Relaxed structures from a DFT study of an O vacancy holding one H in amorphous In-Ga oxide (In:Ga = 1:5)

They can include metastable forms and reference structures, such as a clean host or a free molecule. Learned potentials proposed many of the starting structures, and made any amorphous part.

A periodic cell (Ga60HIn12O107, charge +1), relaxed in r2SCAN:
180
Lattice="13.1346 0 0 0 13.1346 0 0 0 13.1346" pbc="T T T"
O 9.391 1.763 0.167
O 6.641 9.528 0.163
Ga 0.589 6.476 0.395
O 0.991 12.593 0.403
Ga 2.126 9.407 0.56
Ga 10.487 7.537 0.68
O 9.351 9.035 0.735
O 11.558 10.959 0.651
O 7.725 4.591 0.913
Ga 0.073 3.343 1.14
O 8.63 11.533 1.053
O 4.593 7.251 1.18
O 1.823 7.667 1.194
Ga 3.194 2.111 1.343
O 6.858 0.653 1.406
In 6.446 2.959 1.561
O 0.184 5.138 1.589
O 3.455 0.316 1.667
Ga 10.109 2.145 1.79
In 5.494 9.032 1.841
Ga 5.186 12.765 1.818
O 1.517 2.453 1.949
Ga 1.929 12.363 1.946
O 11.824 2.623 2.048
O 4.403 3.257 2.008
O 10.054 6.302 2.001
O 2.251 10.515 2.096
O 11.668 8.263 2.164
Ga 8.74 5.117 2.333
Ga 8.594 10.081 2.262
Ga 11.692 10.104 2.306
Ga 8.223 12.823 2.275
O 5.337 11.021 2.425
Ga 3.189 7.196 2.526
O 7.402 8.797 2.84
O 9.597 0.722 2.924
O 9.495 3.549 2.891
O 2.717 5.473 2.974
O 10.135 10.484 3.256
O 12.977 10.574 3.426
O 1.369 0.038 3.488
Ga 10.929 7.183 3.452
O 4.359 8.364 3.475
O 6.745 3.045 3.6
Ga 3.869 4.149 3.6
Ga 1.444 9.789 3.642
O 7.793 11.591 3.609
O 5.449 0.134 3.67
In 0.752 5.38 3.659
O 7.78 5.892 3.706
Ga 1.296 1.964 3.761
O 1.753 7.974 3.897
In 11.174 3.809 4.134
O 11.888 5.808 4.135
Ga 6.024 11.534 4.123
Ga 7.945 7.694 4.243
O 2.928 2.732 4.348
O 0.159 3.394 4.293
O 9.724 8.057 4.49
Ga 6.696 4.654 4.552
O 4.987 5.147 4.571
Ga 9.875 0.71 4.793
In 6.262 1.477 5.025
O 11.204 1.909 5.13
Ga 10.057 10.465 5.096
Ga 4.977 8.629 5.186
O 1.807 10.624 5.268
Ga 1.503 12.529 5.266
O 5.066 10.517 5.381
O 8.337 1.525 5.514
O 6.665 7.944 5.534
O 1.127 1.329 5.607
O 1.263 5.856 5.625
Ga 2.075 7.501 5.687
O 9.86 12.258 5.684
O 9.847 4.438 5.768
O 11.543 9.627 5.95
O 3.223 13.113 5.965
Ga 3.102 1.945 6.064
Ga 12.786 2.329 6.127
O 6.304 12.663 6.142
O 4.882 2.413 6.249
O 3.811 7.687 6.225
O 13.082 12.032 6.244
O 7.227 4.155 6.26
O 8.651 9.995 6.284
Ga 8.767 3.098 6.396
Ga 0.211 10.147 6.409
Ga 4.58 12.01 6.512
O 12.319 3.939 6.927
Ga 13.095 5.636 6.926
O 9.15 7.226 6.935
Ga 10.665 8.316 6.898
O 1.097 8.503 6.871
In 8.119 11.935 6.926
O 11.627 6.723 6.983
Ga 10.089 5.643 7.145
O 3.815 5.157 7.409
O 2.162 2.834 7.498
In 5.565 4.045 7.502
In 7.559 8.456 7.451
O 12.498 1.474 7.793
Ga 4.368 6.98 7.93
Ga 12.871 12.825 7.857
O 9.428 2.432 7.976
O 5.54 8.597 8.063
O 4.305 11.446 8.247
Ga 2.341 4.548 8.273
O 0.963 5.704 8.391
O 0.155 10.171 8.368
O 6.507 2.402 8.531
O 10.402 9.212 8.587
O 1.465 12.896 8.552
In 11.402 3.035 8.721
O 5.829 5.95 8.651
Ga 1.485 8.754 8.743
O 7.332 10.581 8.707
O 8.303 12.992 8.723
Ga 2.029 1.547 8.836
O 10.148 4.89 8.816
Ga 5.512 10.193 8.93
O 11.48 12.149 8.862
O 3.769 1.082 8.965
Ga 8.125 1.68 9.019
O 2.934 7.484 8.973
Ga 11.718 10.343 9.269
O 8.088 7.507 9.378
Ga 2.793 11.884 9.374
Ga 5.102 2.047 9.754
O 2.505 10.064 9.768
Ga 9.607 8.288 10.027
Ga 8.153 11.662 10.039
Ga 6.795 6.434 10.108
O 12.329 4.253 10.225
O 2.44 4.596 10.152
O 0.723 7.865 10.223
O 1.135 2.162 10.272
Ga 10.925 5.398 10.428
Ga 11.152 13.07 10.442
O 11.015 1.747 10.476
Ga 2.068 6.476 10.461
O 11.002 7.212 10.549
O 5.114 10.128 10.71
O 5.582 0.598 10.835
O 8.282 1.808 10.844
O 7.188 4.832 11.004
O 9.754 12.036 10.971
Ga 0.832 3.955 11.051
Ga 3.484 9.254 11.133
O 11.632 9.9 11.06
O 2.637 12.624 11.091
O 8.745 9.419 11.229
Ga 5.575 3.792 11.414
Ga 12.544 8.316 11.398
O 12.624 12.634 11.449
O 3.337 7.455 11.535
O 7.29 11.838 11.638
Ga 9.799 2.486 11.659
O 9.937 4.348 11.749
O 6.287 7.34 11.69
Ga 4.132 0.164 11.824
In 1.008 0.886 11.916
H 3.361 2.588 12.049
O 1.068 5.685 11.953
In 7.165 0.743 12.31
Ga 5.848 10.821 12.274
O 4.589 4.9 12.43
Ga 8.354 5.133 12.392
Ga 7.783 8.33 12.45
O 0.728 9.682 12.537
O 3.207 1.782 12.578
O 0.419 2.858 12.572
Ga 4.691 6.674 12.568
O 8.954 6.863 12.616
In 9.816 10.733 12.599
O 6.183 2.553 12.733
Ga 13.006 11.3 12.693
O 12.136 7.317 12.913
O 3.699 9.826 12.882
O 5.08 12.322 13.067

A periodic cell (Ga60HIn12O107, charge +1), relaxed in HSE06:
180
Lattice="13.1346 0 0 0 13.1346 0 0 0 13.1346" pbc="T T T"
O 9.402 1.77 0.166
O 6.632 9.522 0.157
Ga 0.588 6.468 0.394
O 0.997 12.611 0.406
Ga 2.109 9.408 0.558
Ga 10.487 7.539 0.685
O 9.362 9.039 0.738
O 11.551 10.963 0.663
O 7.736 4.582 0.916
Ga 0.083 3.325 1.135
O 8.648 11.523 1.052
O 4.579 7.282 1.171
O 1.814 7.667 1.19
Ga 3.199 2.101 1.348
O 6.85 0.635 1.387
In 6.439 2.971 1.56
O 0.197 5.121 1.579
O 3.464 0.313 1.681
Ga 10.126 2.133 1.787
Ga 5.189 12.748 1.812
In 5.514 9.025 1.852
Ga 1.93 12.374 1.95
O 1.531 2.456 1.956
O 11.844 2.577 2.017
O 4.402 3.25 2.015
O 10.049 6.304 1.998
O 2.23 10.525 2.089
O 11.655 8.264 2.171
Ga 8.75 5.11 2.331
Ga 8.602 10.079 2.265
Ga 11.678 10.102 2.316
Ga 8.218 12.815 2.258
O 5.329 11.009 2.428
Ga 3.186 7.212 2.529
O 7.416 8.786 2.83
O 9.576 0.724 2.922
O 9.536 3.556 2.876
O 2.712 5.489 2.982
O 10.128 10.466 3.28
Ga 10.925 7.174 3.449
O 12.966 10.568 3.427
O 1.371 0.044 3.492
O 4.393 8.343 3.478
O 6.759 3.035 3.586
Ga 3.856 4.154 3.592
In 0.748 5.354 3.647
Ga 1.439 9.81 3.642
O 7.783 11.58 3.583
O 5.469 0.127 3.664
O 7.776 5.878 3.696
Ga 1.293 1.966 3.764
O 1.788 8.01 3.894
O 11.89 5.793 4.107
Ga 6.023 11.527 4.117
In 11.17 3.81 4.153
Ga 7.945 7.679 4.232
O 0.145 3.389 4.275
O 2.917 2.744 4.357
Ga 6.694 4.639 4.54
O 9.718 8.023 4.497
O 4.991 5.126 4.557
Ga 9.854 0.715 4.788
In 6.265 1.47 5.012
O 11.193 1.905 5.121
Ga 10.051 10.476 5.118
Ga 4.984 8.627 5.19
O 1.792 10.643 5.266
Ga 1.498 12.541 5.272
O 5.063 10.519 5.375
O 8.328 1.544 5.508
O 6.679 7.958 5.528
O 1.118 1.335 5.606
O 1.244 5.882 5.594
Ga 2.078 7.512 5.678
O 9.825 12.268 5.683
O 9.845 4.435 5.776
O 11.537 9.635 5.963
O 3.223 13.121 5.966
Ga 3.113 1.951 6.063
Ga 12.766 2.308 6.126
O 6.306 12.656 6.139
O 4.898 2.409 6.234
O 3.816 7.682 6.224
O 7.221 4.16 6.253
O 8.651 10.004 6.309
O 13.088 12.038 6.263
Ga 8.757 3.105 6.401
Ga 0.21 10.155 6.415
Ga 4.579 12.012 6.508
O 12.319 3.925 6.913
Ga 13.095 5.622 6.901
Ga 10.678 8.313 6.91
O 1.113 8.519 6.863
In 8.104 11.934 6.941
O 11.632 6.717 6.958
O 9.163 7.231 6.956
Ga 10.096 5.647 7.141
O 3.83 5.147 7.422
In 7.564 8.449 7.445
O 2.187 2.824 7.507
In 5.571 4.045 7.494
O 12.472 1.47 7.791
Ga 4.371 6.979 7.929
Ga 12.876 12.831 7.872
O 9.411 2.452 7.984
O 5.554 8.607 8.055
O 4.306 11.445 8.241
Ga 2.345 4.547 8.269
O 0.96 5.688 8.359
O 0.153 10.157 8.369
O 6.497 2.426 8.551
O 5.833 5.958 8.646
O 10.419 9.199 8.595
O 1.472 12.902 8.553
In 11.397 3.035 8.716
Ga 1.486 8.745 8.74
O 7.328 10.608 8.724
O 8.297 13.008 8.719
Ga 2.052 1.544 8.847
O 10.172 4.891 8.804
Ga 5.517 10.197 8.931
O 11.504 12.146 8.888
O 3.784 1.084 8.976
Ga 8.114 1.693 9.023
O 2.927 7.471 8.962
Ga 11.725 10.337 9.275
O 8.087 7.521 9.38
Ga 2.792 11.876 9.367
Ga 5.1 2.053 9.774
O 2.513 10.058 9.753
Ga 9.613 8.287 10.032
Ga 8.146 11.692 10.043
O 2.425 4.606 10.143
Ga 6.796 6.442 10.104
O 12.325 4.236 10.227
O 0.727 7.866 10.228
O 1.151 2.156 10.275
Ga 10.928 5.389 10.425
O 10.995 1.741 10.468
Ga 2.073 6.48 10.467
Ga 11.147 13.067 10.457
O 10.994 7.198 10.56
O 5.112 10.133 10.708
O 8.277 1.802 10.847
O 5.57 0.609 10.861
Ga 0.833 3.954 11.048
O 7.181 4.849 11.013
O 9.753 12.023 10.973
Ga 3.481 9.261 11.128
O 11.624 9.884 11.055
O 2.633 12.628 11.077
O 8.755 9.408 11.243
Ga 5.571 3.81 11.43
Ga 12.546 8.317 11.405
O 3.351 7.458 11.515
O 12.609 12.647 11.479
O 7.284 11.86 11.639
Ga 9.793 2.485 11.658
O 9.923 4.346 11.734
O 6.289 7.345 11.684
Ga 4.122 0.147 11.83
In 1.004 0.886 11.909
O 1.067 5.686 11.95
H 3.38 2.563 12.058
In 7.152 0.76 12.308
Ga 5.858 10.822 12.267
O 4.597 4.919 12.446
Ga 8.352 5.137 12.395
Ga 7.781 8.328 12.447
O 0.706 9.697 12.549
O 3.218 1.766 12.589
O 0.443 2.852 12.568
Ga 4.693 6.691 12.567
O 8.943 6.864 12.634
In 9.821 10.724 12.6
O 6.194 2.569 12.743
Ga 13.002 11.318 12.723
O 12.139 7.322 12.92
O 3.663 9.83 12.866
O 5.057 12.297 13.067
